Relaxed structures from a DFT study of a free-standing (101) film of 6 cation layers cut from rutile (P42/mnm) SnO2; with 1 NH3 taken up on each face per 27 Å² cell

They can include metastable forms, forms that only their symmetry keeps from distorting, and reference structures, such as a clean host or a free molecule. Many lattices were held, and may come from another functional. Learned potentials proposed many of the starting structures, and made any amorphous part.

A film (6 H, 2 N, 24 O and 12 Sn atoms), relaxed in r2SCAN+rVV10:
44
Lattice="4.7479 0 0 0 5.7259 0 0 0 32.3" pbc="T T F"
H 1.808 1.069 7.02
H 1.225 5.26 7.213
N 1.324 0.441 7.654
H 0.374 0.824 7.933
O 3.878 1.59 8.639
O 3.459 4.437 8.63
Sn 2.534 0.277 9.475
Sn 4.615 3.153 9.616
O 1.49 2.013 10.255
O 0.986 4.827 10.309
O 3.334 0.504 11.364
O 3.824 3.359 11.446
Sn 2.351 2.142 12.157
Sn 0.049 5.029 12.163
O 0.928 0.955 12.981
O 1.46 3.805 12.986
O 3.286 2.257 14.013
O 3.847 5.135 14.005
Sn 4.742 1.071 14.831
Sn 2.394 3.93 14.821
O 0.925 2.734 15.631
O 1.465 5.597 15.62
O 3.839 1.2 16.68
O 3.299 4.064 16.669
Sn 2.368 0 17.469
Sn 0.02 2.868 17.479
O 1.473 1.662 18.295
O 0.912 4.54 18.287
O 3.303 0.117 19.318
O 3.834 2.993 19.313
Sn 2.423 1.769 20.136
Sn 4.725 4.656 20.143
O 0.96 0.567 20.936
O 1.45 3.439 20.854
O 3.36 1.971 21.99
O 3.864 4.785 22.045
Sn 2.242 3.645 22.683
Sn 0.16 0.795 22.824
O 1.087 2.361 23.669
O 1.505 5.208 23.66
H 2.748 0.249 24.366
N 3.698 0.633 24.645
H 3.598 1.54 25.084
H 4.182 0.006 25.28

A film (6 H, 2 N, 24 O and 12 Sn atoms), relaxed in r2SCAN+rVV10:
44
Lattice="4.7479 0 0 0 5.7259 0 0 0 32.1" pbc="T T F"
H 0.693 2.583 6.98
O 0.941 3.317 7.551
H 3.757 4.914 7.61
H 2.463 3.906 7.932
N 3.214 4.487 8.36
O 3.719 1.52 8.526
Sn 4.653 3.113 9.282
Sn 2.432 0.348 9.463
O 0.871 4.875 10.089
O 1.398 1.983 10.192
O 3.784 3.366 11.168
O 3.276 0.473 11.286
Sn 2.352 2.159 12.025
Sn 0.013 4.992 11.991
O 0.912 0.936 12.824
O 1.446 3.81 12.824
O 3.289 2.274 13.856
O 3.838 5.117 13.854
Sn 4.739 1.061 14.663
Sn 2.38 3.935 14.673
O 0.92 2.728 15.47
O 1.457 5.596 15.471
O 3.833 1.198 16.514
O 3.292 4.061 16.518
Sn 2.365 0 17.316
Sn 0.015 2.864 17.32
O 1.468 1.661 18.139
O 0.907 4.538 18.13
O 3.3 0.118 19.163
O 3.83 2.991 19.157
Sn 2.419 1.77 19.982
Sn 4.721 4.655 19.986
O 1.446 3.439 20.699
O 0.956 0.567 20.78
O 3.355 1.97 21.836
O 3.86 4.785 21.888
Sn 2.237 3.645 22.529
Sn 0.156 0.794 22.669
O 1.08 2.361 23.514
O 1.501 5.208 23.506
H 2.746 0.245 24.214
N 3.698 0.625 24.492
H 3.602 1.529 24.939
H 4.183 5.718 25.12

A film (6 H, 2 N, 24 O and 12 Sn atoms), relaxed in r2SCAN+rVV10:
44
Lattice="4.7479 0 0 0 5.7259 0 0 0 31.5" pbc="T T F"
O 1.298 0.332 6.979
H 3.042 4.018 7.02
H 0.518 0.907 7.128
H 4.329 5.041 7.189
N 3.61 4.514 7.705
O 3.839 1.644 7.91
Sn 2.415 0.373 8.627
Sn 4.662 3.121 8.892
O 1.485 2.035 9.541
O 0.993 4.806 9.567
O 3.316 0.501 10.55
O 3.784 3.381 10.664
Sn 2.367 2.121 11.418
Sn 0.028 5.035 11.391
O 0.919 0.949 12.224
O 1.433 3.786 12.231
O 3.821 5.145 13.235
O 3.289 2.262 13.259
Sn 4.735 1.065 14.076
Sn 2.375 3.931 14.056
O 0.921 2.724 14.878
O 1.449 5.591 14.866
O 3.826 1.196 15.921
O 3.292 4.063 15.903
Sn 0.008 2.864 16.721
Sn 2.358 5.72 16.713
O 1.46 1.655 17.539
O 0.902 4.533 17.532
O 3.293 0.112 18.562
O 3.821 2.989 18.555
Sn 2.411 1.764 19.38
Sn 4.713 4.65 19.387
O 1.437 3.432 20.099
O 0.949 0.561 20.181
O 3.347 1.965 21.235
O 3.852 4.779 21.29
Sn 2.229 3.639 21.929
Sn 0.149 0.789 22.069
O 1.073 2.355 22.916
O 1.493 5.201 22.907
H 2.738 0.238 23.613
N 3.689 0.62 23.892
H 3.592 1.524 24.338
H 4.175 5.714 24.521
